Relaxed structures: Fm-3m Pt(100) on Pnma GeSe(100)

7 cells of Pt(100) on 3 of GeSe(100), with [013] along [011]; the film is strained by +0.5% and −4.7% in the plane and +3.1% along its normal. The learned potential PET-MAD placed the film on the substrate, for up to three pairs of terminations. DFT then relaxed up to 6 Å on each side of the interface, with the rest of the substrate held and the rest of the film rigid, and the same atoms of each slab alone.

The interface (Ge30Pt42Se30), relaxed in r2SCAN+rVV10:
102
Lattice="3.7854 4.5711 0 -7.5709 4.5711 0 0 0 50.4" pbc="T T F"
Ge -0.952 2.819 6.838
Ge -4.738 7.391 6.838
Ge -0.952 7.391 6.838
Se -6.628 4.536 7.05
Se -2.842 4.536 7.05
Se 0.943 4.536 7.05
Se -0.948 2.262 9.311
Se -4.734 6.833 9.311
Se -0.948 6.833 9.311
Ge -6.627 5.123 9.527
Ge -2.841 5.123 9.527
Ge 0.944 5.123 9.527
Ge -4.732 4.04 12.354
Ge -0.946 4.04 12.354
Ge 2.839 4.04 12.354
Se -2.839 2.337 12.622
Se 0.946 2.337 12.622
Se -2.839 6.908 12.622
Se -4.732 4.623 14.851
Se -0.946 4.623 14.851
Se 2.839 4.623 14.851
Ge -2.839 1.754 15.118
Ge 0.946 1.754 15.118
Ge -2.839 6.325 15.118
Ge -0.946 2.817 17.807
Ge -4.732 7.388 17.807
Ge -0.946 7.388 17.807
Se -6.625 4.519 18.074
Se -2.839 4.519 18.074
Se 0.946 4.519 18.074
Se -0.946 2.234 20.303
Se -4.732 6.805 20.303
Se -0.946 6.805 20.303
Ge -6.625 5.103 20.571
Ge -2.839 5.103 20.571
Ge 0.946 5.103 20.571
Ge -4.732 4.04 23.259
Ge -0.946 4.04 23.259
Ge 2.839 4.04 23.259
Se -2.839 2.337 23.527
Se 0.946 2.337 23.527
Se -2.839 6.908 23.527
Se -4.732 4.623 25.755
Se -0.946 4.623 25.755
Se 2.839 4.623 25.755
Ge -2.839 1.754 26.023
Ge 0.946 1.754 26.023
Ge -2.839 6.325 26.023
Ge -4.723 7.423 28.517
Ge -0.924 7.376 28.531
Ge -0.718 2.907 28.703
Se -2.755 4.436 28.899
Se -6.646 4.339 29.12
Se 1.106 4.577 29.198
Se -4.847 6.273 30.829
Se -0.708 2.266 31.149
Se -0.895 6.747 31.089
Ge -2.742 5.149 31.306
Ge 1.479 4.94 31.801
Ge -6.63 4.086 31.922
Pt -4.904 7.62 32.852
Pt -0.139 3.631 33.176
Pt 0.297 6.353 33.361
Pt -2.777 4.339 33.512
Pt -0.51 0.994 33.617
Pt -5.385 5.083 33.694
Pt -2.359 6.979 33.751
Pt 1.438 4.628 35.336
Pt -1.723 2.674 35.466
Pt 0.998 2.085 35.587
Pt -4.369 3.343 35.627
Pt -1.166 5.286 35.581
Pt -3.891 5.976 35.693
Pt -3.402 8.59 35.652
Pt -0.096 3.67 37.536
Pt -0.678 1.075 37.554
Pt -2.767 4.308 37.607
Pt -5.511 4.993 37.624
Pt 0.463 6.266 37.564
Pt -2.253 6.948 37.612
Pt -5.008 7.622 37.602
Pt 0.982 2.048 39.599
Pt -1.722 2.701 39.599
Pt -4.426 3.354 39.599
Pt 1.522 4.66 39.599
Pt -1.182 5.313 39.599
Pt -3.886 5.966 39.599
Pt -3.345 8.578 39.599
Pt -0.641 1.068 41.62
Pt -0.1 3.68 41.62
Pt -2.804 4.333 41.62
Pt -5.508 4.986 41.62
Pt 0.441 6.292 41.62
Pt -2.263 6.945 41.62
Pt -4.967 7.598 41.62
Pt 0.982 2.05 43.594
Pt -1.722 2.703 43.594
Pt -4.426 3.356 43.594
Pt 1.522 4.662 43.594
Pt -1.182 5.315 43.594
Pt -3.885 5.968 43.594
Pt -3.345 8.58 43.594

The strained slab of Fm-3m Pt(100) alone (Pt42), relaxed in r2SCAN+rVV10:
42
Lattice="3.7854 4.5711 0 -7.5709 4.5711 0 0 0 23.04" pbc="T T F"
Pt -0.616 1.083 6.533
Pt -0.074 3.695 6.532
Pt -2.779 4.348 6.533
Pt -5.483 5.001 6.532
Pt 0.466 6.307 6.532
Pt -2.237 6.96 6.532
Pt -4.94 7.613 6.533
Pt 1.008 2.061 8.504
Pt -1.696 2.714 8.504
Pt -4.4 3.367 8.504
Pt 1.549 4.673 8.504
Pt -1.155 5.326 8.504
Pt -3.859 5.979 8.504
Pt -3.318 8.591 8.504
Pt -0.613 1.079 10.509
Pt -0.072 3.691 10.509
Pt -2.776 4.345 10.509
Pt -5.48 4.998 10.509
Pt 0.468 6.303 10.509
Pt -2.235 6.957 10.509
Pt -4.939 7.61 10.509
Pt 1.01 2.057 12.528
Pt -1.694 2.71 12.528
Pt -4.397 3.363 12.528
Pt 1.551 4.669 12.528
Pt -1.153 5.322 12.528
Pt -3.857 5.975 12.528
Pt -3.316 8.587 12.528
Pt -0.612 1.077 14.549
Pt -0.071 3.689 14.549
Pt -2.775 4.343 14.549
Pt -5.479 4.995 14.549
Pt 0.47 6.301 14.549
Pt -2.234 6.955 14.549
Pt -4.938 7.607 14.549
Pt 1.01 2.059 16.524
Pt -1.693 2.712 16.524
Pt -4.397 3.365 16.524
Pt 1.551 4.671 16.524
Pt -1.153 5.324 16.524
Pt -3.857 5.977 16.524
Pt -3.316 8.589 16.524
